Computed properties of HgGa4Sb4S (R3m)

HgGa4Sb4S was modelled from CdIn4Sb4S (R3m; itself a constructed crystal) by replacing Cd by Hg, then replacing In by Ga.

Structure relaxed by PBEsol in our DFT code. Relaxed separately: the hybrid HSE06 (our DFT code) and the machine-learned potential PET-OMat-S.

Computing times, on virtual CPUs of a shared AMD EPYC server
Method | k-points | One run
PBEsol (our DFT code) | 7×7×7 | 1.8 min on 1 CPU
r2SCAN (our DFT code) | 7×7×7 | 92 s on 1 CPU
PBE0 (VASP) | 4×4×4 | not given
HSE06 (our DFT code) | 7×7×7 | 66 s on 16 CPUs
HSE06 (VASP) | 4×4×4 | not given
PET-OMat-S | n/a | under 1 s on 1 CPU
One run is the wall time to compute the 10-atom cell from scratch, at fixed geometry with those k-points, plus any analysis of its bands, orbitals and charges, which differs between methods.

Spin-orbit coupling is left out of the properties listed below, though the crystal holds Hg and Sb. The formation energy's elemental references include the S8 molecule.

Property | Method and value
Band gap (eV) | PBEsol gives 0.00, HSE06 gives 0.44
Formation energy (eV/atom) | PBEsol gives −0.159, HSE06 gives −0.274, PET-OMat-S gives −0.165
Volume per atom (Å³) | PBEsol gives 27.93, HSE06 gives 28.39, PET-OMat-S gives 29.49
Bulk modulus (GPa) | PET-OMat-S gives 45

It has no band gap in PBEsol. PBE0 typically makes a semiconductor's gap 0.5 eV too wide. The hybrid PBE0 in the program VASP disagrees on the band gap, giving 1.08 eV. mBEEF in the program VASP has no result, as its relaxation didn't settle in 14 steps.

At 0 K, PBEsol finds no imaginary vibration at the zone centre.

data_HgGa4Sb4S
_symmetry_space_group_name_H-M 'R3m'
_symmetry_Int_Tables_number 160
_cell_length_a 4.302
_cell_length_b 4.302
_cell_length_c 52.292
_cell_angle_alpha 90
_cell_angle_beta 90
_cell_angle_gamma 120
loop_
_atom_site_label
_atom_site_fract_x
_atom_site_fract_y
_atom_site_fract_z
S1 0 0 0.3507
Hg1 0 0 0.9992
Ga1 0 0 0.1961
Ga2 0 0 0.3946
Ga3 0 0 0.597
Ga4 0 0 0.7951
Sb1 0 0 0.1455
Sb2 0 0 0.5464
Sb3 0 0 0.7446
Sb4 0 0 0.9471